Relaxed point defects in OAl2Si34C35 (Amm2)

Each is one defect in a periodic cell, named by the atoms that it adds and removes. Nearby atoms may have rearranged, and its site needn't be the most stable one. Unless it was free, the lattice is the bulk crystal's, which may come from another functional.

One interstitial C atom (Al2C36OSi34, charge +1, atomic moments summing to 0.6 μB), loosely relaxed in r2SCAN:
73
Lattice="0 0 -8.7332 -9.2515 0 0 0 9.2573 -4.3666" pbc="T T T"
C -7.87 7.666 -11.6
C -7.697 4.644 -10.9
C -4.622 4.631 -10.878
C -1.539 4.622 -10.875
C -4.64 7.707 -10.874
C -1.501 7.656 -10.83
C -7.698 7.759 -10.299
Si -6.152 4.629 -9.788
Si -3.081 4.622 -9.785
Si 0.001 4.644 -9.801
Si -3.073 7.705 -9.787
Si -6.017 7.689 -9.599
Si -0.14 7.749 -9.586
C -9.249 3.069 -8.702
C -6.168 3.085 -8.701
C -3.085 3.081 -8.702
C -3.08 6.163 -8.692
C -6.129 6.12 -8.627
C -0.004 6.142 -8.639
Al -7.733 0.208 -7.809
Si -4.634 0.001 -7.628
Al -1.601 0.007 -7.575
Si -7.702 3.096 -7.598
Si -4.615 3.068 -7.614
Si -1.559 3.081 -7.605
Si -4.588 6.132 -7.573
Si -7.698 6.152 -7.58
Si -1.564 6.15 -7.584
C -4.63 1.531 -6.52
C -7.737 1.599 -6.474
C -1.526 1.61 -6.482
C -7.706 4.622 -6.509
C -4.593 4.589 -6.518
C -1.559 4.618 -6.526
C -7.71 7.728 -6.501
C -4.609 7.695 -6.539
C -1.557 7.732 -6.509
Si -6.128 4.58 -5.464
Si -0.029 4.585 -5.464
Si -0.015 7.643 -5.508
Si -6.17 1.534 -5.431
Si -3.08 1.553 -5.431
Si -0.018 1.573 -5.407
Si -3.078 4.618 -5.411
Si -6.131 7.713 -5.443
Si -3.103 7.717 -5.411
C -6.1 6.117 -4.415
C -0.048 6.135 -4.401
C -3.133 9.253 -4.383
C -6.144 0.027 -4.277
C -3.084 0.003 -4.336
C -0.046 0.064 -4.252
C -6.163 3.074 -4.334
C -3.085 3.089 -4.326
C -0.004 3.102 -4.307
C -3.076 6.173 -4.321
Si -7.674 5.985 -3.476
Si -7.702 3.084 -3.251
Si -7.714 0.018 -3.228
Si -4.598 0.019 -3.215
Si -1.581 0.035 -3.214
Si -4.62 3.095 -3.247
Si -1.557 3.102 -3.242
Si -4.62 6.158 -3.24
Si -1.54 6.16 -3.221
C -4.611 1.574 -2.167
C -7.712 1.548 -2.136
C -1.574 1.562 -2.137
Si -0.032 1.643 -1.158
Si -6.131 1.56 -1.079
Si -3.109 1.546 -1.043
O -0.052 0.074 -0.183
C -6.098 0.011 -0.059

One interstitial C atom (Al2C36OSi34, charge +3, atomic moments summing to 0.6 μB), loosely relaxed in r2SCAN:
73
Lattice="0 0 -8.7332 -9.2515 0 0 0 9.2573 -4.3666" pbc="T T T"
Al -7.887 9.083 -12.006
Al -1.65 9.244 -11.987
C -4.656 4.615 -10.902
C -7.744 7.601 -10.855
C -1.542 7.648 -10.888
C -4.638 7.72 -10.918
Si -6.213 4.671 -9.881
Si -3.103 4.631 -9.82
Si -0.043 4.643 -9.84
Si -6.178 7.702 -9.838
Si -3.08 7.704 -9.825
Si -0.037 7.669 -9.815
C -6.175 0.207 -8.687
C -3.105 3.085 -8.744
C -0.037 3.081 -8.739
C -6.191 6.137 -8.721
C -3.115 6.172 -8.726
C -0.027 6.154 -8.707
C -3.068 9.249 -8.741
C -6.172 9.25 -8.75
C -6.221 2.844 -8.601
C -6.81 1.494 -8.065
Si -4.611 9.246 -7.676
Si -4.563 0.015 -7.611
Si -4.57 3.068 -7.584
Si -1.58 3.104 -7.635
Si -7.839 3.255 -7.614
Si -7.738 6.193 -7.649
Si -4.648 6.16 -7.635
Si -1.577 6.164 -7.646
C -7.561 1.613 -6.689
C -1.508 1.604 -6.553
C -1.562 4.645 -6.555
C -1.574 7.725 -6.557
C -4.557 1.538 -6.513
C -4.64 4.626 -6.545
C -7.73 4.7 -6.523
C -4.677 7.729 -6.549
C -7.748 7.758 -6.547
Si -0.027 1.543 -5.492
Si -3.088 4.637 -5.455
Si -6.169 4.653 -5.459
Si -0.037 4.651 -5.461
Si -0.051 7.63 -5.55
Si -6.216 7.72 -5.468
Si -3.131 7.717 -5.462
Si -3.029 1.548 -5.436
Si -6.081 1.556 -5.429
O -0.03 9.243 -4.512
C -9.244 0 -4.411
C -9.228 3.088 -4.403
C -6.163 3.105 -4.373
C -3.068 3.098 -4.369
C -6.193 6.206 -4.357
C -3.109 6.172 -4.368
C -0.026 6.203 -4.359
Si -7.724 0.002 -3.328
Si -1.541 0.001 -3.297
Si -7.713 3.093 -3.315
Si -4.605 3.112 -3.309
Si -1.539 3.089 -3.287
Si -7.731 6.151 -3.268
Si -4.642 6.19 -3.274
Si -1.58 6.171 -3.263
C -4.586 1.564 -2.263
C -7.72 1.534 -2.227
C -1.53 1.53 -2.184
C -7.742 4.59 -2.188
C -1.562 4.617 -2.195
Si -6.121 1.547 -1.31
Si -9.247 1.618 -1.167
Si -3.092 1.543 -1.104
C -3.162 0.003 -0.079

One interstitial C atom (Al2C36OSi34, charge -1, atomic moments summing to 0.6 μB), loosely relaxed in r2SCAN:
73
Lattice="0 0 -8.7332 -9.2515 0 0 0 9.2573 -4.3666" pbc="T T T"
O -9.23 9.249 -12.245
C -4.626 4.639 -10.919
C -4.625 7.716 -10.927
C -7.674 7.595 -10.811
C -1.573 7.599 -10.817
Si -6.164 4.622 -9.833
Si -3.089 4.622 -9.834
Si 0 4.621 -9.834
Si -9.25 7.671 -9.815
Si -6.148 7.674 -9.802
Si -3.1 7.675 -9.806
C -6.169 3.08 -8.746
C -3.083 3.08 -8.746
C -0.001 3.06 -8.744
C -6.137 6.135 -8.726
C -3.113 6.135 -8.729
C -0.001 6.134 -8.721
Si -4.623 0 -7.687
Si -4.626 3.078 -7.653
Si -7.689 6.144 -7.676
Si -1.564 6.142 -7.677
Si -7.701 3.078 -7.631
Si -1.551 3.078 -7.632
Si -4.626 6.146 -7.636
Al -7.53 0 -7.425
Al -1.696 0.001 -7.442
C -4.625 1.542 -6.562
C -7.707 4.641 -6.56
C -4.626 4.618 -6.552
C -1.544 4.64 -6.56
C -7.678 7.686 -6.628
C -4.627 7.698 -6.575
C -1.581 7.684 -6.636
C -1.572 1.66 -6.453
C -7.674 1.663 -6.447
Si -0.008 7.607 -5.634
Si -6.164 4.635 -5.467
Si -3.088 4.636 -5.468
Si 0.001 4.638 -5.468
Si -6.168 7.717 -5.481
Si -3.087 7.718 -5.482
Si -9.25 1.588 -5.449
Si -6.149 1.584 -5.437
Si -3.1 1.583 -5.441
C -6.152 0 -4.382
C -3.101 0 -4.386
C 0 0 -4.392
C -6.139 3.122 -4.359
C -3.113 3.122 -4.362
C 0 3.123 -4.353
C -6.169 6.177 -4.378
C -3.083 6.178 -4.379
C -0.001 6.199 -4.377
Si -7.701 0 -3.319
Si -4.626 0.001 -3.282
Si -1.553 0 -3.323
Si -7.69 3.115 -3.307
Si -4.626 3.112 -3.27
Si -1.564 3.117 -3.31
Si -7.701 6.181 -3.263
Si -4.626 6.18 -3.285
Si -1.551 6.182 -3.264
C -7.679 1.571 -2.26
C -1.58 1.573 -2.268
C -4.628 1.56 -2.208
C -7.707 4.617 -2.192
C -1.545 4.618 -2.192
Si -0.008 1.649 -1.266
Si -6.168 1.54 -1.113
Si -3.087 1.54 -1.115
C -0.034 0 -0.523
C -6.146 0 -0.064
C -3.104 0 -0.064

One interstitial C atom (Al2C36OSi34, charge -3, atomic moments summing to 0.4 μB), loosely relaxed in r2SCAN:
73
Lattice="0 0 -8.7332 -9.2515 0 0 0 9.2573 -4.3666" pbc="T T T"
C -7.712 4.657 -10.884
C -4.627 4.691 -10.873
C -1.543 4.659 -10.883
C -7.723 7.741 -10.885
C -1.53 7.741 -10.885
C -4.626 7.778 -10.912
Si -0.001 4.62 -9.764
Si -6.177 4.667 -9.792
Si -3.078 4.668 -9.794
Si -0.001 7.735 -9.835
Si -6.188 7.769 -9.844
Si -3.065 7.769 -9.844
C -6.183 3.125 -8.703
C -3.07 3.125 -8.704
C -6.162 6.216 -8.725
C -3.092 6.216 -8.727
C -0.001 6.186 -8.696
C -9.239 1.675 -8.586
C -0.001 3.212 -8.497
Si -4.626 0.065 -7.665
Al -7.852 0.233 -7.723
Al -1.401 0.225 -7.723
Si -4.627 3.123 -7.618
Si -7.695 6.196 -7.631
Si -4.627 6.225 -7.637
Si -1.558 6.197 -7.631
Si -7.691 3.143 -7.524
Si -1.562 3.146 -7.524
C -4.625 1.594 -6.519
C -7.675 4.714 -6.489
C -4.626 4.691 -6.541
C -1.577 4.713 -6.489
C -7.696 7.732 -6.55
C -4.627 7.748 -6.538
C -1.559 7.733 -6.548
C -7.679 1.691 -6.373
C -1.571 1.691 -6.378
Si -0.001 7.573 -5.52
Si -9.25 1.61 -5.401
Si -6.159 1.607 -5.401
Si -3.092 1.605 -5.403
Si 0 4.631 -5.438
Si -6.15 4.709 -5.424
Si -3.103 4.709 -5.424
Si -6.165 7.783 -5.431
Si -3.089 7.781 -5.432
C -6.151 0.023 -4.355
C -3.099 0.024 -4.355
C -0.001 0.017 -4.37
C -0.002 6.108 -4.356
C -0.001 3.14 -4.32
C -6.127 3.182 -4.341
C -3.125 3.181 -4.342
C -6.159 6.236 -4.327
C -3.094 6.235 -4.329
O 0.001 8.633 -4.293
Si -7.71 0.012 -3.298
Si -4.626 0.041 -3.257
Si -1.541 0.012 -3.296
Si -7.685 3.165 -3.294
Si -1.567 3.165 -3.292
Si -4.627 3.166 -3.24
Si -7.72 6.232 -3.236
Si -4.626 6.242 -3.239
Si -1.533 6.231 -3.237
C -7.625 1.598 -2.319
C -1.63 1.603 -2.315
C -4.627 1.616 -2.188
Si -0.003 1.321 -1.524
Si -6.181 1.588 -1.094
Si -3.075 1.588 -1.095
C -6.149 0.069 -0.041
C -3.102 0.067 -0.043

O in place of one Al atom (AlC35O2Si34, charge +1), loosely relaxed in r2SCAN:
72
Lattice="0 0 -8.7332 -9.2515 0 0 0 9.2573 -4.3666" pbc="T T T"
C -6.212 9.246 -12.948
Si -4.591 9.251 -11.962
Al -1.56 9.253 -12.033
O -7.404 9.242 -11.754
C -4.626 4.624 -10.908
C -7.709 4.672 -10.917
C -4.592 7.701 -10.9
C -1.509 7.661 -10.893
C -7.618 7.838 -10.934
Si -9.25 4.619 -9.831
Si -6.164 4.639 -9.824
Si -3.082 4.618 -9.817
Si -9.25 7.748 -9.84
Si -6.102 7.729 -9.793
Si -3.049 7.704 -9.818
C -0.002 3.026 -8.736
C -6.163 3.093 -8.729
C -3.081 3.08 -8.725
C -9.224 6.171 -8.746
C -6.171 6.174 -8.728
C -3.089 6.165 -8.723
C -6.149 9.251 -8.702
C -3.085 9.251 -8.728
C 0.001 9.252 -8.716
Si -7.698 3.027 -7.672
Si -1.546 6.172 -7.652
Si -4.614 3.082 -7.631
Si -1.542 3.081 -7.624
Si -7.708 6.149 -7.64
Si -4.634 6.167 -7.626
Si -7.706 9.254 -7.641
Si -4.621 9.252 -7.614
Si -1.56 9.253 -7.647
C -7.625 1.426 -6.551
C -1.534 4.641 -6.553
C -1.573 7.71 -6.562
C -4.593 1.543 -6.533
C -1.507 1.588 -6.527
C -7.708 4.579 -6.55
C -4.627 4.623 -6.541
C -7.735 7.717 -6.528
C -4.665 7.715 -6.523
Si -3.049 1.543 -5.452
Si -0.002 1.503 -5.467
Si -9.249 4.629 -5.465
Si -6.164 4.606 -5.457
Si -3.081 4.627 -5.451
Si -0.048 7.703 -5.517
Si -6.102 1.517 -5.424
Si -6.214 7.693 -5.413
Si -3.118 7.713 -5.449
O -0.198 9.251 -4.66
C -9.226 3.079 -4.375
C -6.172 3.072 -4.36
C -3.09 3.08 -4.353
C -6.162 6.152 -4.363
C -3.08 6.167 -4.36
C -0.003 6.221 -4.37
C -3.17 9.252 -4.418
Si -7.708 3.099 -3.272
Si -4.635 3.079 -3.257
Si -1.548 3.078 -3.283
Si -7.697 6.222 -3.309
Si -4.612 6.163 -3.266
Si -1.543 6.167 -3.257
C -7.735 1.528 -2.158
C -4.668 1.529 -2.153
C -1.574 1.537 -2.194
C -1.534 4.608 -2.184
Si -3.119 1.534 -1.08
Si -0.047 1.545 -1.149
Si -6.215 1.549 -1.042

O in place of one Al atom (AlC35O2Si34, charge -1), loosely relaxed in r2SCAN:
72
Lattice="0 0 -8.7332 -9.2515 0 0 0 9.2573 -4.3666" pbc="T T T"
Si -4.639 9.256 -12.079
C -7.705 4.699 -10.925
C -4.608 7.722 -10.928
C -1.505 7.658 -10.88
C -7.724 7.879 -10.817
Si -9.243 4.613 -9.83
Si -6.164 4.63 -9.83
Si -3.082 4.622 -9.831
Si -3.063 7.712 -9.848
Si -0.025 7.706 -9.769
Si -6.126 7.753 -9.816
C -6.162 3.07 -8.751
C -6.167 6.176 -8.751
C -3.084 6.161 -8.751
C -9.247 3.007 -8.745
C -3.075 3.084 -8.734
C -9.247 6.133 -8.712
C -6.134 9.256 -8.701
Al -1.461 0.002 -7.655
Si -7.693 2.956 -7.659
Si -4.618 6.169 -7.656
Si -1.555 6.161 -7.654
Si -4.624 3.075 -7.648
Si -1.538 3.077 -7.628
Si -7.698 6.138 -7.647
O -8.067 0.003 -7.011
C -4.61 1.534 -6.563
C -7.704 4.562 -6.559
C -4.625 4.627 -6.561
C -1.534 4.644 -6.555
C -7.706 7.706 -6.561
C -4.612 7.685 -6.582
C -1.558 7.704 -6.579
C -1.505 1.604 -6.515
C -7.726 1.383 -6.445
Si -3.064 1.545 -5.483
Si -9.243 4.645 -5.462
Si -6.164 4.625 -5.462
Si -3.081 4.637 -5.467
Si -3.094 7.728 -5.462
Si -0.012 7.715 -5.549
Si -6.127 1.504 -5.448
Si -0.026 1.554 -5.4
Si -6.148 7.763 -5.448
C -6.066 9.254 -4.462
C -3.077 0 -4.384
C -6.168 3.081 -4.384
C -3.085 3.095 -4.385
C -9.247 6.249 -4.377
C -6.161 6.185 -4.383
C -3.076 6.173 -4.367
C -0.015 0 -4.326
C -9.246 3.124 -4.343
Si -7.698 0 -3.282
Si -4.599 -0.001 -3.26
Si -1.562 -0.001 -3.282
Si -7.699 3.12 -3.281
Si -4.619 3.089 -3.29
Si -1.555 3.097 -3.287
Si -4.624 6.182 -3.28
Si -1.539 6.181 -3.26
Si -7.692 6.306 -3.294
C -7.705 1.549 -2.194
C -4.612 1.572 -2.214
C -1.558 1.553 -2.213
C -4.625 4.63 -2.192
C -1.536 4.615 -2.188
Si -0.012 1.542 -1.182
Si -6.148 1.491 -1.081
Si -3.094 1.53 -1.095
O -0.181 -0.001 -0.375
C -3.081 0.001 -0.045

O in place of one Al atom (AlC35O2Si34, charge -3), loosely relaxed in r2SCAN:
72
Lattice="0 0 -8.7332 -9.2515 0 0 0 9.2573 -4.3666" pbc="T T T"
Si -4.599 9.241 -12.07
C -1.548 4.632 -10.909
C -4.586 7.703 -10.925
C -1.467 7.67 -10.882
C -7.663 7.514 -10.789
Si -6.166 7.677 -9.858
Si -3.034 7.715 -9.864
Si -9.241 4.608 -9.829
Si -6.167 4.616 -9.821
Si -3.089 4.623 -9.827
Si -9.173 7.681 -9.846
C -2.995 0.011 -8.734
C -0.011 3.021 -8.742
C -6.171 3.07 -8.737
C -3.085 3.081 -8.735
C -9.242 6.126 -8.701
C -6.119 6.138 -8.707
C -3.073 6.158 -8.749
C -6.152 9.222 -8.741
C -9.245 9.255 -8.732
C -3.08 9.253 -8.747
Si -1.54 6.15 -7.664
Si -7.679 6.16 -7.651
Si -7.693 9.239 -7.669
Si -1.541 9.247 -7.669
Al -1.184 0.084 -7.58
Si -7.716 3.093 -7.64
Si -4.631 3.059 -7.64
Si -1.555 3.079 -7.611
Si -4.6 6.154 -7.638
Si -4.617 9.241 -7.64
O -8.48 0.605 -7.243
C -4.638 1.522 -6.557
C -7.689 7.705 -6.569
C -4.602 7.681 -6.567
C -1.547 7.685 -6.599
C -7.858 1.623 -6.491
C -1.573 1.66 -6.454
C -7.701 4.638 -6.547
C -4.608 4.606 -6.544
C -1.534 4.643 -6.545
Si -9.247 7.672 -5.569
Si -6.215 1.472 -5.51
Si -3.104 1.553 -5.464
Si -6.16 4.616 -5.457
Si -0.064 1.614 -5.381
Si -9.244 4.647 -5.446
Si -3.075 4.63 -5.45
Si -6.143 7.75 -5.423
Si -3.064 7.746 -5.446
O -0.184 9.203 -4.859
C -6.187 3.05 -4.398
C -3.104 3.1 -4.357
C -9.235 6.22 -4.375
C -6.153 6.153 -4.374
C -3.064 6.174 -4.365
C -6.029 9.244 -4.447
C -0.023 3.145 -4.298
Si -7.706 3.069 -3.269
Si -4.64 3.077 -3.286
Si -1.571 3.11 -3.262
Si -4.619 6.178 -3.279
Si -1.52 6.201 -3.259
Si -7.678 6.203 -3.238
C -7.692 1.51 -2.195
C -4.616 1.558 -2.212
C -1.545 1.551 -2.215
C -7.701 4.578 -2.19
C -4.632 4.621 -2.19
Si -9.241 1.527 -1.174
Si -6.148 1.474 -1.059
Si -3.078 1.509 -1.084

O in place of one Al atom (AlC35O2Si34, charge -2, atomic moments summing to 0.6 μB), loosely relaxed in r2SCAN:
72
Lattice="0 0 -8.7332 -9.2515 0 0 0 9.2573 -4.3666" pbc="T T T"
Si -4.608 9.25 -12.072
C -1.545 4.631 -10.912
C -4.587 7.711 -10.93
C -1.48 7.668 -10.886
C -7.669 7.499 -10.767
Si -3.04 7.716 -9.858
Si -9.245 4.604 -9.829
Si -6.16 4.611 -9.824
Si -3.086 4.624 -9.829
Si -9.221 7.712 -9.82
Si -6.121 7.698 -9.833
C -3.074 6.162 -8.752
C -0.007 3.01 -8.744
C -6.17 3.067 -8.741
C -3.082 3.084 -8.738
C -9.237 6.131 -8.714
C -6.136 6.145 -8.724
C -6.152 9.236 -8.74
Si -1.542 6.159 -7.663
Si -7.697 9.248 -7.663
Si -1.548 9.255 -7.664
Al -1.27 0.062 -7.602
Si -7.712 3.056 -7.643
Si -4.628 3.063 -7.647
Si -1.552 3.08 -7.619
Si -7.686 6.154 -7.648
Si -4.601 6.16 -7.645
Si -4.612 9.249 -7.641
O -8.399 0.424 -7.076
C -4.628 1.528 -6.559
C -7.701 4.618 -6.552
C -4.613 4.614 -6.556
C -1.533 4.646 -6.555
C -7.692 7.708 -6.569
C -4.607 7.686 -6.575
C -1.549 7.697 -6.594
C -7.815 1.58 -6.469
C -1.554 1.65 -6.474
Si -9.25 7.693 -5.567
Si -6.187 1.499 -5.491
Si -3.091 1.557 -5.472
Si -9.246 4.646 -5.457
Si -6.157 4.616 -5.465
Si -3.077 4.635 -5.46
Si -3.073 7.745 -5.453
Si -0.05 1.604 -5.393
Si -6.145 7.753 -5.433
O -0.172 9.229 -4.82
C -9.25 0.007 -4.35
C -3.079 0.001 -4.385
C -6.178 3.065 -4.39
C -3.099 3.103 -4.367
C -9.239 6.231 -4.381
C -6.15 6.158 -4.384
C -3.066 6.177 -4.37
C -6.054 9.239 -4.437
C -0.019 3.145 -4.309
Si -7.705 3.081 -3.277
Si -4.632 3.083 -3.285
Si -1.568 3.111 -3.271
Si -7.681 6.181 -3.287
Si -4.615 6.177 -3.283
Si -1.528 6.194 -3.261
C -7.696 1.523 -2.197
C -4.619 1.56 -2.21
C -1.553 1.555 -2.218
C -7.701 4.607 -2.187
C -4.629 4.627 -2.191
Si 0 1.535 -1.188
Si -6.153 1.476 -1.061
Si -3.083 1.517 -1.088
C -3.016 0.009 -0.012

O in place of one Si atom (Al2C35O2Si33, charge +2), loosely relaxed in r2SCAN:
72
Lattice="0 0 -8.7332 -9.2515 0 0 0 9.2573 -4.3666" pbc="T T T"
Si -4.611 9.246 -12.045
Al -1.594 9.25 -11.972
C -4.618 4.631 -10.904
C -1.545 4.608 -10.905
C -7.719 7.663 -10.879
C -4.626 7.724 -10.913
C -1.533 7.626 -10.849
Si -6.161 4.631 -9.823
Si -3.084 4.617 -9.803
Si -0.004 4.605 -9.833
Si -9.247 7.705 -9.816
Si -6.166 7.726 -9.83
Si -3.089 7.694 -9.799
C -0.024 3.039 -8.745
C -6.172 3.081 -8.736
C -3.107 3.085 -8.716
C -3.122 6.133 -8.684
C -0.021 6.12 -8.7
C -6.167 6.173 -8.727
C -3.078 9.247 -8.736
Si -7.714 3.046 -7.673
Si -7.689 6.232 -7.668
Si -1.539 9.251 -7.662
Al -7.661 0.01 -7.62
Si -4.655 3.041 -7.626
Si -1.567 3.07 -7.63
Si -4.676 6.148 -7.592
Si -1.569 6.161 -7.627
C -7.974 4.657 -6.744
C -4.608 1.513 -6.563
C -1.59 4.63 -6.559
C -7.71 7.747 -6.553
C -4.623 7.699 -6.572
C -7.719 1.621 -6.514
C -1.516 1.599 -6.515
C -1.539 7.721 -6.549
C -4.706 4.554 -6.416
Si -3.062 1.535 -5.462
Si -9.247 1.572 -5.458
Si -6.15 1.56 -5.511
Si -6.144 7.747 -5.504
Si -3.095 7.715 -5.462
Si -0.004 7.669 -5.527
O -5.925 4.439 -5.398
Si -3.086 4.607 -5.4
Si -0.059 4.645 -5.43
C -6.064 3.188 -4.462
O -9.234 9.255 -4.521
C -9.244 0.003 -4.373
C -6.163 0.036 -4.377
C -9.235 3.114 -4.352
C -3.076 6.169 -4.361
C -0.005 6.213 -4.36
C -3.119 9.247 -4.432
C -6.124 9.255 -4.422
C -3.05 3.068 -4.347
C -6.148 6.315 -4.257
Si -7.702 0.026 -3.309
Si -4.617 0.006 -3.29
Si -7.679 3.148 -3.323
Si -4.571 3.109 -3.274
Si -1.525 3.084 -3.262
Si -7.739 6.16 -3.241
Si -4.575 6.168 -3.241
Si -1.552 6.161 -3.244
C -1.535 1.521 -2.181
C -7.681 1.564 -2.221
C -4.626 1.564 -2.218
C -7.701 4.621 -2.179
Si -9.241 1.598 -1.186
Si -6.142 1.542 -1.116
Si -3.101 1.535 -1.094

O in place of one Si atom (Al2C35O2Si33, charge -2), loosely relaxed in r2SCAN:
72
Lattice="0 0 -8.7332 -9.2515 0 0 0 9.2573 -4.3666" pbc="T T T"
Al -7.695 9.207 -12.029
C -4.636 4.639 -10.919
C -1.566 4.663 -10.929
C -7.701 7.622 -10.866
C -4.603 7.723 -10.919
C -1.52 7.678 -10.883
Si -0.021 4.638 -9.864
Si -6.185 4.612 -9.826
Si -3.098 4.646 -9.82
Si -9.242 7.702 -9.82
Si -6.161 7.696 -9.835
Si -3.041 7.736 -9.82
O -0.595 1.826 -9.576
C -0.174 3.08 -8.824
C -6.147 9.232 -8.767
C -6.194 3.066 -8.748
C -3.14 3.115 -8.717
C -6.156 6.153 -8.73
C -3.079 6.188 -8.722
C -0.002 6.152 -8.718
Si -4.618 0.005 -7.681
Al -1.5 0.027 -7.697
Si -7.77 3.023 -7.715
Si -4.668 3.088 -7.64
Si -1.611 3.121 -7.614
Si -7.709 6.16 -7.649
Si -4.624 6.169 -7.647
Si -1.535 6.19 -7.632
C -4.624 1.541 -6.555
C -7.749 1.575 -6.551
C -7.744 4.603 -6.597
C -4.635 4.634 -6.55
C -7.702 7.708 -6.551
C -4.618 7.707 -6.583
C -1.528 1.619 -6.529
C -1.561 4.666 -6.532
C -1.51 7.745 -6.515
Si -6.189 1.539 -5.481
Si -3.061 1.56 -5.464
Si -0.004 1.564 -5.457
Si -6.187 4.616 -5.478
Si -0.005 4.605 -5.459
Si -9.218 7.649 -5.458
Si -6.149 7.724 -5.471
Si -3.095 7.746 -5.466
Si -3.096 4.645 -5.448
C -9.23 0.005 -4.365
C -6.164 3.1 -4.395
C -3.078 3.099 -4.355
C -9.246 6.135 -4.369
C -6.174 6.168 -4.38
C -3.091 6.195 -4.373
C -6.112 9.251 -4.431
C -3.031 0.04 -4.327
C -9.247 3.093 -4.349
O -9.21 8.869 -4.285
Si -7.685 0.038 -3.263
Si -4.616 0.02 -3.288
Si -7.7 3.026 -3.25
Si -4.635 3.091 -3.287
Si -1.523 3.132 -3.263
Si -7.705 6.147 -3.259
Si -4.627 6.183 -3.278
Si -1.546 6.198 -3.269
Si -1.452 0.065 -3.199
C -7.593 1.523 -2.276
C -4.614 1.567 -2.207
C -7.713 4.601 -2.191
C -1.533 1.69 -2.044
Si -6.201 1.522 -1.146
Si -3.136 1.574 -1.077
C -3.116 0.019 -0.063

O in place of one Si atom (Al2C35O2Si33, charge -4), loosely relaxed in r2SCAN:
72
Lattice="0 0 -8.7332 -9.2515 0 0 0 9.2573 -4.3666" pbc="T T T"
C -4.627 4.639 -10.92
C -7.725 7.678 -10.913
C -4.627 7.721 -10.95
C -1.533 7.675 -10.912
Si -6.187 7.72 -9.869
Si -3.069 7.719 -9.868
Si -6.181 4.615 -9.834
Si -3.074 4.614 -9.833
Si 0 4.551 -9.829
Si -0.003 7.697 -9.847
O -9.23 1.746 -8.848
C -6.168 6.169 -8.755
C -3.088 6.168 -8.755
C -6.165 9.232 -8.769
C -3.092 9.233 -8.771
C -0.003 9.241 -8.755
C -6.177 3.083 -8.738
C -3.077 3.081 -8.737
C -0.002 6.13 -8.731
C -9.249 3.123 -8.565
Al -7.793 0.098 -7.758
Al -1.469 0.088 -7.755
Si -4.629 0.013 -7.709
Si -4.628 3.079 -7.665
Si -7.708 6.172 -7.653
Si -4.628 6.176 -7.672
Si -1.547 6.171 -7.654
Si -7.685 3.124 -7.575
Si -1.567 3.121 -7.578
C -4.628 1.543 -6.569
C -4.627 4.647 -6.577
C -7.719 7.715 -6.565
C -4.629 7.706 -6.587
C -1.541 7.711 -6.565
C -7.711 1.618 -6.49
C -1.54 1.615 -6.494
C -7.684 4.676 -6.522
C -1.567 4.673 -6.523
Si -3.077 1.548 -5.464
Si -6.179 1.551 -5.461
Si -0.001 4.595 -5.451
Si -6.153 4.654 -5.457
Si -3.1 4.65 -5.458
Si -0.004 7.601 -5.506
Si -6.167 7.743 -5.476
Si -3.092 7.74 -5.476
Si 0 1.56 -5.444
C -6.149 3.126 -4.394
C -3.104 3.121 -4.394
C -0.003 3.087 -4.357
C -0.003 6.107 -4.379
C -6.162 6.192 -4.371
C -3.094 6.187 -4.372
O -0.005 8.745 -4.321
Si -4.628 0.021 -3.301
Si -1.536 0.05 -3.273
Si -7.722 0.052 -3.273
Si -7.707 3.036 -3.268
Si -1.547 3.029 -3.264
Si -4.627 3.092 -3.293
Si -7.714 6.17 -3.267
Si -4.628 6.188 -3.281
Si -1.541 6.168 -3.266
C -7.588 1.543 -2.31
C -1.667 1.532 -2.307
C -4.629 1.576 -2.201
C -7.706 4.609 -2.201
C -1.547 4.606 -2.197
Si -6.211 1.544 -1.167
Si -3.045 1.54 -1.166
C -6.138 0.02 -0.081
C -3.12 0.016 -0.082

O in place of one Si atom (Al2C35O2Si33, charge +1, atomic moments summing to 0.5 μB), loosely relaxed in r2SCAN:
72
Lattice="0 0 -8.7332 -9.2515 0 0 0 9.2573 -4.3666" pbc="T T T"
Si -4.618 9.244 -12.044
Al -1.602 9.256 -11.979
C -4.619 4.63 -10.902
C -1.544 4.613 -10.907
C -1.547 7.645 -10.869
C -7.729 7.666 -10.88
C -4.633 7.721 -10.913
Si -6.166 4.628 -9.818
Si -3.084 4.619 -9.804
Si -0.004 4.618 -9.827
Si -6.178 7.717 -9.828
Si -3.091 7.693 -9.806
Si -0.018 7.699 -9.824
C -0.011 3.04 -8.747
C -6.171 3.08 -8.73
C -3.098 3.085 -8.716
C -3.126 6.137 -8.686
C -6.18 6.169 -8.722
C -0.025 6.154 -8.726
C -3.082 9.247 -8.735
Si -7.724 6.193 -7.663
Si -1.54 9.253 -7.663
Al -7.665 0.011 -7.618
Si -4.648 3.042 -7.626
Si -7.716 3.073 -7.648
Si -1.554 3.08 -7.628
Si -4.685 6.139 -7.592
Si -1.561 6.157 -7.637
C -7.924 4.648 -6.697
C -4.608 1.512 -6.561
C -1.58 4.636 -6.552
C -7.716 7.739 -6.559
C -4.631 7.694 -6.57
C -1.544 7.722 -6.551
C -7.716 1.618 -6.516
C -1.514 1.604 -6.517
C -4.682 4.544 -6.415
Si -3.059 1.536 -5.462
Si -9.243 1.575 -5.457
Si -6.153 1.554 -5.506
Si -0.035 4.642 -5.453
Si -6.156 7.739 -5.496
Si -3.099 7.713 -5.464
Si -0.005 7.663 -5.53
O -5.888 4.422 -5.385
Si -3.072 4.609 -5.408
C -6.046 3.172 -4.453
C -9.25 0.006 -4.377
C -6.165 0.027 -4.375
C -9.236 3.119 -4.352
C -3.079 6.169 -4.361
C -0.008 6.21 -4.361
C -3.128 9.25 -4.437
C -3.045 3.07 -4.346
C -6.151 6.321 -4.251
Si -7.709 0.018 -3.309
Si -4.622 0.001 -3.288
Si -4.564 3.104 -3.269
Si -1.518 3.087 -3.263
Si -7.676 3.15 -3.329
Si -7.736 6.167 -3.247
Si -4.584 6.167 -3.244
Si -1.553 6.169 -3.248
C -1.537 1.522 -2.182
C -7.681 1.564 -2.224
C -4.626 1.561 -2.215
C -7.701 4.623 -2.184
Si -9.241 1.609 -1.186
Si -6.145 1.545 -1.111
Si -3.1 1.537 -1.093
O -9.238 0.001 -0.159
C -6.129 0.003 -0.059
